Relaxed surfaces of In2SnO5 (Pnma)

Miller indices refer to the conventional cell with roughly a = 7.4 Å, b = 3.6 Å, c = 15.2 Å. A slab's termination, or an adsorbate's site, needn't be the most stable one. Unless it was free, the lattice is the bulk crystal's, which may come from another functional.

A (013) slab (32 In, 80 O and 16 Sn atoms), relaxed in r2SCAN with the first 60 atoms held:
128
Lattice="7.2391 0 0 0 18.7207 0 0 0 25.4708" pbc="T T F"
O 4.656 8.724 10.438
O 6.202 18.084 10.438
O 2.196 5.626 10.455
O 1.423 14.987 10.455
O 6.415 5.868 10.631
O 4.443 15.229 10.631
O 0.651 2.788 10.66
O 2.968 12.149 10.66
Sn 4.498 0.353 11.159
In 2.549 3.47 11.157
In 4.281 6.613 11.173
Sn 6.36 9.713 11.159
In 1.07 12.83 11.157
In 6.578 15.973 11.173
In 0.661 0.583 11.327
In 6.169 3.726 11.344
Sn 0.879 6.843 11.341
In 2.958 9.943 11.327
In 4.69 13.086 11.344
Sn 2.741 16.203 11.341
O 4.271 4.407 11.84
O 6.588 13.768 11.84
O 2.796 1.327 11.869
O 0.824 10.687 11.869
O 5.816 1.569 12.046
O 5.043 10.93 12.046
O 2.583 7.832 12.062
O 1.037 17.193 12.062
O 6.706 8.241 12.36
O 4.152 17.601 12.36
O 0.533 6.15 13.111
O 3.087 15.511 13.111
O 2.196 3.461 13.425
O 4.656 6.559 13.408
O 1.423 12.822 13.425
O 6.202 15.919 13.408
O 0.651 0.624 13.631
O 6.415 3.704 13.601
O 2.968 9.984 13.631
O 4.443 13.064 13.601
In 2.549 1.305 14.127
In 4.281 4.448 14.144
Sn 6.36 7.548 14.13
In 1.07 10.665 14.127
In 6.578 13.808 14.144
Sn 4.498 16.909 14.13
In 6.169 1.561 14.314
Sn 0.879 4.678 14.311
In 2.958 7.779 14.297
In 4.69 10.921 14.314
Sn 2.741 14.038 14.311
In 0.661 17.139 14.297
O 4.271 2.243 14.81
O 0.824 8.523 14.84
O 6.588 11.603 14.81
O 2.796 17.883 14.84
O 2.583 5.667 15.033
O 5.043 8.765 15.016
O 1.037 15.028 15.033
O 5.816 18.125 15.016
O 3.192 1.273 6.964
O 0.428 10.633 6.964
O 6.286 1.484 7.544
O 4.573 10.845 7.544
O 2.267 7.762 7.651
O 1.352 17.123 7.651
O 0.609 4.839 7.755
O 6.273 7.953 7.785
O 3.01 14.199 7.755
O 4.585 17.314 7.785
Sn 4.479 2.405 8.028
Sn 6.379 11.766 8.028
Sn 0.778 9.069 8.215
Sn 2.842 18.429 8.215
In 2.415 5.687 8.328
In 4.229 8.747 8.287
In 1.204 15.047 8.328
In 6.63 18.108 8.287
In 0.6 2.72 8.437
In 3.019 12.08 8.437
In 6.223 5.904 8.486
In 4.636 15.264 8.486
O 2.809 3.523 8.727
O 0.811 12.883 8.727
O 4.265 6.452 8.892
O 6.594 15.812 8.892
O 5.705 3.714 8.996
O 5.154 13.074 8.996
O 1.122 0.673 9.099
O 2.498 10.033 9.099
O 4.113 1.11 9.422
O 6.746 10.47 9.422
O 0.548 8.306 10.084
O 3.071 17.666 10.084
O 6.691 6.086 15.387
O 4.168 15.446 15.387
O 0.493 3.921 16.049
O 3.126 13.282 16.049
O 4.741 4.358 16.372
O 6.117 13.719 16.372
O 2.085 1.317 16.475
O 1.534 10.677 16.475
O 2.974 7.939 16.579
O 0.646 17.3 16.579
O 6.428 1.508 16.744
O 4.43 10.868 16.744
In 4.22 2.311 17.034
In 1.017 8.488 16.984
In 6.639 11.671 17.034
In 2.603 17.848 16.984
In 4.824 8.704 17.143
In 6.035 18.065 17.143
In 3.01 5.644 17.184
In 0.609 15.004 17.184
Sn 6.461 5.322 17.256
Sn 4.397 14.683 17.256
Sn 0.86 2.626 17.443
Sn 2.76 11.986 17.443
O 4.229 0.192 17.715
O 0.966 6.438 17.686
O 6.63 9.553 17.715
O 2.654 15.798 17.686
O 4.972 6.629 17.82
O 5.887 15.989 17.82
O 2.666 3.547 17.926
O 0.953 12.907 17.926
O 6.812 3.758 18.506
O 4.047 13.118 18.506

A (012) slab (32 In, 80 O and 16 Sn atoms), relaxed in r2SCAN with the first 52 atoms held:
128
Lattice="7.2391 0 0 0 16.8203 0 0 0 28.1932" pbc="T T F"
In 1.07 11.268 11.548
O 4.656 7.099 11.566
In 4.69 11.553 11.686
O 1.037 15.722 11.669
O 4.152 16.177 11.89
O 2.196 4.053 12.129
Sn 6.36 8.201 12.101
O 6.588 12.311 12.055
In 2.958 8.457 12.225
O 6.415 4.323 12.26
O 0.824 9.285 12.628
In 4.281 5.151 12.662
O 0.651 1.296 12.832
Sn 0.879 5.407 12.787
O 5.043 9.554 12.759
O 3.087 14.251 12.997
In 2.549 2.055 13.201
O 6.202 14.706 13.218
In 6.169 2.34 13.339
O 2.583 6.509 13.322
O 6.706 6.963 13.543
O 4.271 3.098 13.708
O 1.423 11.66 13.782
Sn 4.498 15.808 13.754
O 4.443 11.93 13.913
In 0.661 16.064 13.878
O 2.796 0.072 14.28
In 6.578 12.758 14.315
O 5.816 0.341 14.411
Sn 2.741 13.014 14.44
O 2.968 8.903 14.485
O 0.533 5.038 14.65
O 4.656 5.493 14.871
In 1.07 9.662 14.854
In 4.69 9.947 14.992
O 1.037 14.116 14.975
O 4.152 14.57 15.196
O 2.196 2.447 15.435
Sn 6.36 6.594 15.407
O 6.588 10.705 15.361
In 2.958 6.85 15.531
O 6.415 2.717 15.566
O 0.824 7.679 15.933
In 4.281 3.545 15.968
Sn 0.879 3.801 16.092
O 5.043 7.948 16.064
O 0.651 16.51 16.138
O 3.087 12.645 16.303
In 2.549 0.449 16.507
O 6.202 13.1 16.524
In 6.169 0.733 16.645
O 2.583 4.902 16.628
O 1.529 14.637 7.315
O 4.664 14.976 7.436
O 0.464 8.361 7.805
Sn 2.826 16.147 7.765
O 3.073 11.903 7.977
In 6.684 15.654 7.978
O 4.046 0.897 8.221
O 0.989 0.232 8.287
O 4.591 8.655 8.335
In 1.295 12.832 8.482
In 4.675 13.077 8.569
Sn 6.397 9.632 8.654
O 6.66 13.69 8.866
O 2.299 5.678 8.974
In 3.037 9.986 9.032
O 6.274 5.884 9.077
O 0.834 10.843 9.192
Sn 0.79 7.028 9.315
In 4.243 6.729 9.442
O 5.208 11.091 9.414
O 0.63 2.906 9.603
O 3.14 15.775 9.645
In 2.44 3.748 10.013
O 2.507 8.14 10.031
O 6.161 16.24 9.974
In 6.227 3.998 10.141
Sn 4.409 0.58 10.238
O 6.752 8.604 10.249
In 0.61 0.895 10.481
O 4.272 4.583 10.451
O 1.515 13.22 10.588
O 4.447 13.504 10.672
O 2.759 1.65 10.898
O 5.755 1.892 11.008
In 6.57 14.358 11.1
O 2.978 10.525 11.187
Sn 2.759 14.684 11.174
O 0.554 6.613 11.284
O 6.685 5.389 16.909
O 4.261 1.476 17.006
Sn 4.48 14.138 17.019
In 0.669 14.464 17.093
O 1.484 10.109 17.186
O 4.48 10.352 17.295
O 2.792 15.318 17.521
O 5.724 15.602 17.605
O 2.967 7.419 17.742
In 6.629 11.107 17.712
O 0.487 3.397 17.944
Sn 2.83 11.422 17.955
In 1.012 8.004 18.052
O 4.732 3.861 18.162
In 4.799 8.254 18.181
O 1.078 12.582 18.22
O 4.099 13.047 18.548
O 6.609 9.095 18.59
O 2.031 0.911 18.779
In 2.996 5.273 18.751
Sn 6.449 4.973 18.879
O 6.405 1.158 19.001
O 0.965 6.118 19.116
In 4.203 2.015 19.161
O 4.94 6.323 19.219
O 0.579 15.132 19.328
Sn 0.842 2.37 19.539
In 2.564 15.744 19.624
In 5.944 15.99 19.711
O 2.648 3.347 19.858
O 6.25 11.77 19.906
O 3.193 11.105 19.972
O 4.166 0.098 20.217
In 0.555 13.168 20.215
O 6.775 3.64 20.389
Sn 4.413 12.675 20.429
O 2.575 13.846 20.757
O 5.71 14.185 20.878

A (101) slab (16 In, 40 O and 8 Sn atoms), relaxed in r2SCAN:
64
Lattice="3.6754 0 0 0 16.7717 0 0 0 26.9773" pbc="T T F"
O 2.757 4.672 6.613
O 0.919 7.097 7.04
Sn 0.919 5.143 7.249
O 0.919 9.62 7.274
In 2.757 8.432 7.422
O 2.757 11.83 7.444
Sn 0.919 11.517 8.123
O 0.919 15.844 8.529
O 2.757 2.138 8.819
O 0.919 4.88 9.211
O 0.919 13.269 9.215
In 2.757 14.849 9.163
In 0.919 1.011 9.37
O 2.757 7.871 9.478
O 0.919 10.593 9.927
In 2.757 3.618 10.32
In 0.919 6.726 10.386
O 2.757 16.746 10.463
In 2.757 9.632 10.74
O 0.919 2.569 10.946
O 2.757 5.685 11.159
O 2.757 14.048 11.218
In 0.919 12.698 11.347
O 0.919 8.499 11.647
O 2.757 11.399 11.864
Sn 2.757 15.884 12.253
O 2.757 3.491 12.842
O 0.919 15.616 12.782
In 0.919 2.16 13.008
O 0.919 6.055 13.205
Sn 2.757 5.411 13.269
O 2.757 0.895 13.354
O 0.919 12.752 13.624
Sn 0.919 8.236 13.709
O 2.757 7.592 13.772
In 2.757 11.488 13.969
O 0.919 10.156 14.135
O 2.757 14.803 14.196
Sn 0.919 14.535 14.724
O 0.919 2.248 15.114
O 2.757 5.148 15.331
In 2.757 0.949 15.63
O 0.919 7.962 15.819
O 0.919 16.371 15.759
O 2.757 11.078 16.031
In 0.919 4.015 16.237
O 0.919 13.672 16.515
In 2.757 6.921 16.591
In 0.919 10.03 16.657
O 2.757 3.054 17.05
O 0.919 5.776 17.499
In 2.757 12.636 17.607
O 2.757 0.378 17.763
O 2.757 8.767 17.766
In 0.919 15.57 17.814
O 0.919 11.509 18.159
O 2.757 14.575 18.449
Sn 2.757 2.13 18.854
O 0.919 1.817 19.533
In 0.919 5.215 19.555
O 2.757 4.027 19.703
Sn 2.757 8.504 19.728
O 2.757 6.55 19.937
O 0.919 8.975 20.364

A (011) slab (24 In, 60 O and 12 Sn atoms), relaxed in r2SCAN with the first 32 atoms held:
96
Lattice="7.2391 0 0 0 15.5691 0 0 0 24.5019" pbc="T T F"
O 2.196 5.464 10.742
O 1.423 13.248 10.742
O 6.415 5.755 10.812
O 4.443 13.539 10.812
In 4.281 6.65 11.03
In 6.578 14.434 11.03
Sn 0.879 6.926 11.097
Sn 2.741 14.711 11.097
O 1.037 0.332 11.386
O 2.583 8.116 11.386
O 4.152 0.823 11.505
O 6.706 8.608 11.505
O 0.651 2.919 12.014
O 2.968 10.703 12.014
In 2.549 3.738 12.214
In 1.07 11.523 12.214
In 6.169 4.046 12.288
In 4.69 11.831 12.288
O 4.271 4.866 12.487
O 6.588 12.65 12.487
O 0.533 6.961 12.997
O 3.087 14.746 12.997
O 4.656 7.453 13.116
O 6.202 15.237 13.116
Sn 4.498 0.858 13.405
Sn 6.36 8.643 13.405
In 0.661 1.135 13.472
In 2.958 8.919 13.472
O 2.796 2.03 13.69
O 0.824 9.814 13.69
O 5.816 2.321 13.76
O 5.043 10.105 13.76
O 2.13 6.17 7.307
O 1.489 13.954 7.307
O 6.221 6.557 7.363
O 4.637 14.341 7.363
Sn 0.811 7.729 7.468
Sn 2.809 15.514 7.468
O 4.001 1.61 7.623
O 6.858 9.395 7.623
In 4.171 7.269 7.722
In 6.688 15.054 7.722
O 0.977 0.936 7.771
O 2.643 8.721 7.771
O 0.575 3.697 8.527
O 3.045 11.481 8.527
In 2.388 4.578 8.779
In 1.231 12.362 8.779
In 6.206 4.884 8.853
In 4.653 12.668 8.853
O 4.237 5.507 8.976
O 6.622 13.292 8.976
O 0.531 7.758 9.395
O 3.089 15.542 9.395
O 6.156 0.458 9.577
Sn 4.392 1.643 9.649
O 4.703 8.243 9.577
Sn 6.466 9.428 9.649
In 0.608 1.948 9.832
In 3.011 9.732 9.832
O 2.737 2.831 10.081
O 0.883 10.615 10.081
O 5.722 3.093 10.156
O 5.137 10.878 10.156
O 2.102 4.691 14.346
O 1.517 12.476 14.346
O 6.356 4.954 14.421
O 4.502 12.738 14.421
In 4.228 5.837 14.67
In 6.631 13.621 14.67
Sn 0.773 6.141 14.853
O 2.536 7.326 14.925
Sn 2.847 13.926 14.853
O 1.084 15.111 14.925
O 4.15 0.027 15.106
O 6.708 7.811 15.106
O 0.618 2.277 15.526
O 3.002 10.062 15.526
In 2.586 2.901 15.649
In 1.033 10.685 15.649
In 6.008 3.207 15.723
In 4.851 10.991 15.723
O 4.194 4.088 15.975
O 6.665 11.872 15.975
O 4.596 6.848 16.731
O 6.262 14.633 16.731
In 0.551 0.515 16.78
In 3.068 8.3 16.78
O 0.381 6.174 16.879
O 3.238 13.959 16.879
Sn 4.43 0.055 17.034
Sn 6.428 7.84 17.034
O 2.602 1.228 17.139
O 1.018 9.012 17.139
O 5.75 1.615 17.195
O 5.109 9.399 17.195
